Relaxed surfaces of Ni6BiSb5 (P-62m)

Miller indices refer to the conventional cell with roughly a = 6.9 Å, c = 5.2 Å. A slab's termination, or an adsorbate's site, needn't be the most stable one. Unless it was free, the lattice is the bulk crystal's, which may come from another functional.

A (21-32) slab (5 Bi, 30 Ni and 25 Sb atoms), relaxed in RPBE with the first 26 atoms held:
60
Lattice="8.7411 0 0 2.4513 14.7359 0 0 0 24.1576" pbc="T T F"
Sb 8.088 3.224 10.371
Sb 5.596 5.708 10.363
Ni 8.227 5.835 10.659
Ni 9.435 13.216 10.679
Sb 2.145 6.124 10.914
Bi 8.394 8.562 10.938
Ni 1.13 1.426 11.272
Ni 2.373 8.78 11.253
Sb 4.982 8.971 11.529
Sb 2.451 11.416 11.513
Ni 5.082 11.649 11.735
Ni 3.838 4.295 11.755
Sb 7.742 11.786 12.096
Sb 5.249 14.27 12.088
Ni 6.637 7.042 12.403
Ni 7.88 14.397 12.384
Sb 10.54 14.686 12.639
Bi 5.596 2.389 12.662
Ni 8.316 2.607 12.977
Ni 9.524 9.988 12.996
Sb 8.394 5.243 13.237
Sb 2.184 2.798 13.253
Ni 2.284 5.476 13.46
Ni 3.492 12.857 13.479
Sb 4.944 5.612 13.82
Sb 2.451 8.097 13.812
Sb 5.604 9.246 7.754
Sb 8.631 6.492 8.006
Ni 8.314 9.146 8.356
Sb 2.114 9.232 8.515
Sb 8.471 11.755 8.535
Sb 4.813 12.596 8.459
Bi 0.021 0.007 9.019
Ni 2.228 11.981 9.047
Ni 6.648 7.5 9.142
Ni 1.128 4.615 9.186
Ni 4.034 7.719 9.521
Ni 4.08 10.415 9.6
Ni 2.74 0.25 9.665
Sb 5.446 0.531 9.726
Sb 2.869 2.829 9.653
Ni 6.618 10.432 9.958
Ni 5.468 3.095 10.107
Ni 6.739 13.034 10.096
Ni 5.035 8.252 13.95
Ni 3.862 0.797 14.203
Sb 7.615 8.526 14.531
Bi 5.156 10.908 14.502
Ni 7.884 11.132 14.52
Ni 6.495 1.117 14.742
Ni 6.639 3.788 14.656
Ni 9.394 6.759 14.946
Sb 10.474 11.491 15.003
Sb 7.889 13.604 15.054
Ni 10.65 14.092 15.091
Ni 2.335 2.238 15.648
Sb 4.425 14.355 15.604
Sb 8.529 2.186 15.758
Sb 4.835 2.598 16.116
Bi 2.255 4.911 16.109

A (21-32) slab (5 Bi, 30 Ni and 25 Sb atoms), relaxed in RPBE with the first 30 atoms held:
60
Lattice="8.7411 0 0 2.4513 14.7359 0 0 0 24.1576" pbc="T T F"
Sb 4.835 2.598 6.792
Bi 2.255 4.911 6.798
Sb 8.529 2.186 7.15
Ni 2.335 2.238 7.259
Sb 4.425 14.355 7.303
Ni 10.65 14.092 7.817
Sb 10.474 11.491 7.904
Sb 7.889 13.604 7.853
Ni 9.394 6.759 7.962
Ni 6.495 1.117 8.166
Ni 6.639 3.788 8.251
Sb 7.615 8.526 8.377
Bi 5.156 10.908 8.405
Ni 7.884 11.132 8.387
Ni 3.862 0.797 8.704
Ni 5.035 8.252 8.957
Sb 4.944 5.612 9.088
Sb 2.451 8.097 9.096
Ni 2.284 5.476 9.448
Ni 3.492 12.857 9.429
Sb 2.184 2.798 9.655
Sb 8.394 5.243 9.67
Ni 8.316 2.607 9.931
Ni 9.524 9.988 9.911
Bi 5.596 2.389 10.245
Sb 10.54 14.686 10.269
Ni 6.637 7.042 10.505
Ni 7.88 14.397 10.524
Sb 7.742 11.786 10.812
Sb 5.249 14.27 10.82
Ni 3.787 4.252 11.121
Ni 5.133 11.619 11.111
Sb 5.082 8.983 11.358
Sb 2.439 11.47 11.361
Ni 1.048 1.406 11.687
Ni 2.459 8.836 11.65
Bi 8.532 8.585 11.855
Sb 2.256 6.193 12.041
Ni 8.183 5.869 12.179
Ni 9.425 13.314 12.278
Sb 8.047 3.195 12.556
Sb 5.502 5.575 12.559
Ni 5.417 3.038 12.821
Ni 6.715 13.019 12.814
Ni 6.658 10.43 12.917
Ni 2.713 0.239 13.246
Sb 5.41 0.515 13.201
Sb 2.81 2.828 13.261
Ni 4.093 10.421 13.259
Ni 6.578 7.61 13.391
Ni 4.017 7.73 13.373
Ni 1.081 4.656 13.651
Ni 2.232 11.982 13.834
Bi 0.015 0.008 13.943
Ni 8.316 9.121 14.436
Sb 2.13 9.267 14.412
Sb 8.479 11.749 14.366
Sb 4.802 12.578 14.461
Sb 8.489 6.521 14.759
Sb 5.633 9.19 15.074

A (21-32) slab with H added as an adsorbate (5 Bi, 1 H, 30 Ni and 25 Sb atoms), relaxed in RPBE with the first 32 atoms held:
61
Lattice="8.7411 0 0 2.4513 14.7359 0 0 0 24.1576" pbc="T T F"
Sb 5.604 9.246 6.504
Sb 8.631 6.492 6.756
Ni 8.314 9.146 7.106
Sb 4.813 12.596 7.209
Sb 2.114 9.232 7.265
Sb 8.471 11.755 7.285
Bi 0.021 0.007 7.769
Ni 2.228 11.981 7.797
Ni 1.128 4.615 7.936
Ni 6.648 7.5 7.892
Ni 4.034 7.719 8.271
Ni 2.74 0.25 8.415
Sb 2.869 2.829 8.403
Ni 4.08 10.415 8.35
Sb 5.446 0.531 8.476
Ni 6.618 10.432 8.708
Ni 6.739 13.034 8.846
Ni 5.468 3.095 8.857
Sb 8.088 3.224 9.121
Sb 5.596 5.708 9.113
Ni 8.227 5.835 9.409
Ni 9.435 13.216 9.429
Sb 2.145 6.124 9.664
Bi 8.394 8.562 9.688
Ni 1.13 1.426 10.022
Ni 2.373 8.78 10.003
Sb 4.982 8.971 10.279
Sb 2.451 11.416 10.263
Ni 3.838 4.295 10.505
Ni 5.082 11.649 10.485
Sb 7.742 11.786 10.846
Sb 5.249 14.27 10.838
Ni 6.637 7.035 11.134
Ni 7.864 14.397 11.096
Sb 10.538 14.713 11.306
Bi 5.512 2.357 11.381
Ni 8.307 2.576 11.797
Ni 9.577 9.989 11.762
Sb 2.172 2.829 11.87
Sb 8.327 5.198 11.959
Ni 2.302 5.454 12.152
Ni 3.489 12.874 12.223
Sb 2.525 8.239 12.627
Sb 4.872 5.63 12.682
Ni 5.08 8.259 12.704
Ni 3.839 0.808 12.943
Bi 5.173 10.924 13.247
Sb 7.616 8.538 13.278
Ni 7.909 11.134 13.278
Ni 6.544 3.789 13.355
Ni 9.426 6.794 13.554
Ni 6.597 1.175 13.658
Sb 7.797 13.624 13.702
Ni 10.496 13.9 13.722
Sb 10.512 11.352 13.784
Ni 2.24 2.271 14.277
Sb 4.277 14.453 14.309
Sb 8.524 2.675 14.576
H 7.578 0.363 14.692
Sb 4.737 2.605 14.838
Bi 2.266 4.997 14.827

A (21-32) slab with H added as an adsorbate (5 Bi, 1 H, 30 Ni and 25 Sb atoms), relaxed in RPBE with the first 32 atoms held:
61
Lattice="8.7411 0 0 2.4513 14.7359 0 0 0 24.1576" pbc="T T F"
Sb 5.604 9.246 6.504
Sb 8.631 6.492 6.756
Ni 8.314 9.146 7.106
Sb 4.813 12.596 7.209
Sb 2.114 9.232 7.265
Sb 8.471 11.755 7.285
Bi 0.021 0.007 7.769
Ni 2.228 11.981 7.797
Ni 1.128 4.615 7.936
Ni 6.648 7.5 7.892
Ni 4.034 7.719 8.271
Ni 2.74 0.25 8.415
Sb 2.869 2.829 8.403
Ni 4.08 10.415 8.35
Sb 5.446 0.531 8.476
Ni 6.618 10.432 8.708
Ni 6.739 13.034 8.846
Ni 5.468 3.095 8.857
Sb 8.088 3.224 9.121
Sb 5.596 5.708 9.113
Ni 8.227 5.835 9.409
Ni 9.435 13.216 9.429
Sb 2.145 6.124 9.664
Bi 8.394 8.562 9.688
Ni 1.13 1.426 10.022
Ni 2.373 8.78 10.003
Sb 4.982 8.971 10.279
Sb 2.451 11.416 10.263
Ni 3.838 4.295 10.505
Ni 5.082 11.649 10.485
Sb 7.742 11.786 10.846
Sb 5.249 14.27 10.838
Ni 6.649 7.012 11.146
Ni 7.868 14.396 11.108
Bi 5.458 2.387 11.333
Sb 10.559 14.681 11.3
Ni 8.285 2.538 11.791
Ni 9.62 10.03 11.802
Sb 2.147 2.827 11.906
Sb 8.34 5.166 11.955
Ni 2.306 5.442 12.165
Ni 3.51 12.848 12.228
Sb 2.485 8.161 12.604
Sb 4.899 5.601 12.686
Ni 5.066 8.231 12.7
Ni 3.82 0.77 12.938
Sb 7.662 8.491 13.207
Bi 5.174 10.889 13.244
Ni 6.482 1.091 13.332
Ni 7.893 11.1 13.27
Ni 6.57 3.727 13.352
Ni 9.411 6.668 13.706
Sb 10.493 11.518 13.785
Sb 7.89 13.587 13.753
Ni 10.643 14.109 13.781
Ni 2.289 2.334 14.321
Sb 4.387 14.405 14.362
Sb 8.481 2.07 14.532
Sb 4.818 2.472 14.804
Bi 2.354 5.003 14.887
H 8.986 6.007 15.03

A (21-32) slab with S added as an adsorbate (5 Bi, 30 Ni, 1 S and 25 Sb atoms), relaxed in RPBE with the first 32 atoms held:
61
Lattice="8.7411 0 0 2.4513 14.7359 0 0 0 24.1576" pbc="T T F"
Sb 5.604 9.246 6.504
Sb 8.631 6.492 6.756
Ni 8.314 9.146 7.106
Sb 4.813 12.596 7.209
Sb 2.114 9.232 7.265
Sb 8.471 11.755 7.285
Bi 0.021 0.007 7.769
Ni 2.228 11.981 7.797
Ni 1.128 4.615 7.936
Ni 6.648 7.5 7.892
Ni 4.034 7.719 8.271
Ni 2.74 0.25 8.415
Sb 2.869 2.829 8.403
Ni 4.08 10.415 8.35
Sb 5.446 0.531 8.476
Ni 6.618 10.432 8.708
Ni 6.739 13.034 8.846
Ni 5.468 3.095 8.857
Sb 8.088 3.224 9.121
Sb 5.596 5.708 9.113
Ni 8.227 5.835 9.409
Ni 9.435 13.216 9.429
Sb 2.145 6.124 9.664
Bi 8.394 8.562 9.688
Ni 1.13 1.426 10.022
Ni 2.373 8.78 10.003
Sb 4.982 8.971 10.279
Sb 2.451 11.416 10.263
Ni 3.838 4.295 10.505
Ni 5.082 11.649 10.485
Sb 7.742 11.786 10.846
Sb 5.249 14.27 10.838
Ni 7.882 14.425 11.104
Ni 6.648 6.977 11.186
Sb 10.559 14.682 11.291
Bi 5.543 2.468 11.386
Sb 8.388 5.109 11.848
Ni 9.604 10.035 11.794
Ni 8.312 2.502 11.862
Sb 2.187 2.798 11.905
Ni 3.502 12.836 12.205
Ni 2.298 5.403 12.268
Sb 2.417 8.12 12.615
Sb 4.913 5.584 12.654
Ni 5 8.219 12.691
Ni 3.852 0.794 12.925
Sb 7.596 8.547 13.176
Bi 5.159 10.898 13.247
Ni 7.885 11.129 13.274
Ni 6.494 1.152 13.382
Ni 6.802 3.914 13.663
Ni 9.255 6.679 13.663
Sb 7.928 13.617 13.739
Ni 10.64 14.08 13.747
Sb 10.493 11.493 13.788
Ni 2.33 2.31 14.324
Sb 4.434 14.337 14.314
Sb 8.547 1.937 14.595
Sb 4.84 2.519 14.803
Bi 2.041 4.873 15.031
S 8.081 5.3 14.995

A (21-32) slab with S added as an adsorbate (5 Bi, 30 Ni, 1 S and 25 Sb atoms), relaxed in RPBE with the first 30 atoms held:
61
Lattice="8.7411 0 0 2.4513 14.7359 0 0 0 24.1576" pbc="T T F"
Sb 4.835 2.598 6.792
Bi 2.255 4.911 6.798
Sb 8.529 2.186 7.15
Ni 2.335 2.238 7.259
Sb 4.425 14.355 7.303
Ni 10.65 14.092 7.817
Sb 10.474 11.491 7.904
Sb 7.889 13.604 7.853
Ni 9.394 6.759 7.962
Ni 6.495 1.117 8.166
Ni 6.639 3.788 8.251
Sb 7.615 8.526 8.377
Bi 5.156 10.908 8.405
Ni 7.884 11.132 8.387
Ni 3.862 0.797 8.704
Ni 5.035 8.252 8.957
Sb 4.944 5.612 9.088
Sb 2.451 8.097 9.096
Ni 2.284 5.476 9.448
Ni 3.492 12.857 9.429
Sb 2.184 2.798 9.655
Sb 8.394 5.243 9.67
Ni 8.316 2.607 9.931
Ni 9.524 9.988 9.911
Bi 5.596 2.389 10.245
Sb 10.54 14.686 10.269
Ni 6.637 7.042 10.505
Ni 7.88 14.397 10.524
Sb 7.742 11.786 10.812
Sb 5.249 14.27 10.82
Ni 5.121 11.617 11.145
Ni 3.784 4.295 11.153
Sb 5.006 8.963 11.371
Sb 2.434 11.474 11.356
Ni 1.064 1.386 11.67
Ni 2.441 8.862 11.727
Sb 2.179 6.242 11.889
Bi 8.506 8.613 11.876
Ni 8.199 5.921 12.284
Ni 9.436 13.33 12.264
Sb 8.142 3.246 12.57
Sb 5.525 5.579 12.562
Ni 5.488 3.061 12.817
Ni 6.737 13.05 12.799
Ni 6.62 10.476 12.961
Ni 2.725 0.23 13.249
Sb 5.439 0.536 13.215
Sb 2.853 2.798 13.189
Ni 6.392 7.76 13.232
Ni 4.052 10.349 13.281
Ni 1.249 4.728 13.714
Ni 3.728 7.521 13.68
Ni 2.257 12.048 13.811
Bi 0.031 0.047 13.931
Sb 8.48 11.771 14.355
Sb 4.824 12.522 14.435
Ni 8.228 9.09 14.452
Sb 2.016 9.399 14.456
Sb 8.515 6.562 14.905
S 2.455 6.149 14.982
Sb 5.597 9.189 15.109

A (21-32) slab (5 Bi, 30 Ni and 25 Sb atoms), relaxed in RPBE with the first 32 atoms held:
60
Lattice="8.7411 0 0 2.4513 14.7359 0 0 0 24.1576" pbc="T T F"
Sb 5.604 9.246 6.504
Sb 8.631 6.492 6.756
Ni 8.314 9.146 7.106
Sb 4.813 12.596 7.209
Sb 2.114 9.232 7.265
Sb 8.471 11.755 7.285
Bi 0.021 0.007 7.769
Ni 2.228 11.981 7.797
Ni 1.128 4.615 7.936
Ni 6.648 7.5 7.892
Ni 4.034 7.719 8.271
Ni 2.74 0.25 8.415
Sb 2.869 2.829 8.403
Ni 4.08 10.415 8.35
Sb 5.446 0.531 8.476
Ni 6.618 10.432 8.708
Ni 6.739 13.034 8.846
Ni 5.468 3.095 8.857
Sb 8.088 3.224 9.121
Sb 5.596 5.708 9.113
Ni 8.227 5.835 9.409
Ni 9.435 13.216 9.429
Sb 2.145 6.124 9.664
Bi 8.394 8.562 9.688
Ni 1.13 1.426 10.022
Ni 2.373 8.78 10.003
Sb 4.982 8.971 10.279
Sb 2.451 11.416 10.263
Ni 3.838 4.295 10.505
Ni 5.082 11.649 10.485
Sb 7.742 11.786 10.846
Sb 5.249 14.27 10.838
Ni 6.639 7.024 11.14
Ni 7.868 14.4 11.112
Bi 5.462 2.393 11.338
Sb 10.55 14.69 11.3
Ni 8.278 2.546 11.77
Ni 9.613 10.029 11.806
Sb 2.144 2.82 11.898
Sb 8.315 5.175 11.978
Ni 2.292 5.435 12.149
Ni 3.501 12.859 12.222
Sb 2.525 8.22 12.609
Sb 4.877 5.601 12.704
Ni 5.079 8.244 12.704
Ni 3.825 0.781 12.928
Bi 5.17 10.91 13.245
Sb 7.629 8.525 13.259
Ni 7.892 11.126 13.27
Ni 6.472 1.112 13.358
Ni 6.572 3.744 13.358
Ni 9.43 6.772 13.564
Sb 10.484 11.531 13.79
Sb 7.881 13.608 13.767
Ni 10.64 14.129 13.78
Ni 2.289 2.286 14.306
Sb 4.392 14.392 14.351
Sb 8.475 2.137 14.513
Sb 4.794 2.548 14.814
Bi 2.24 4.948 14.809
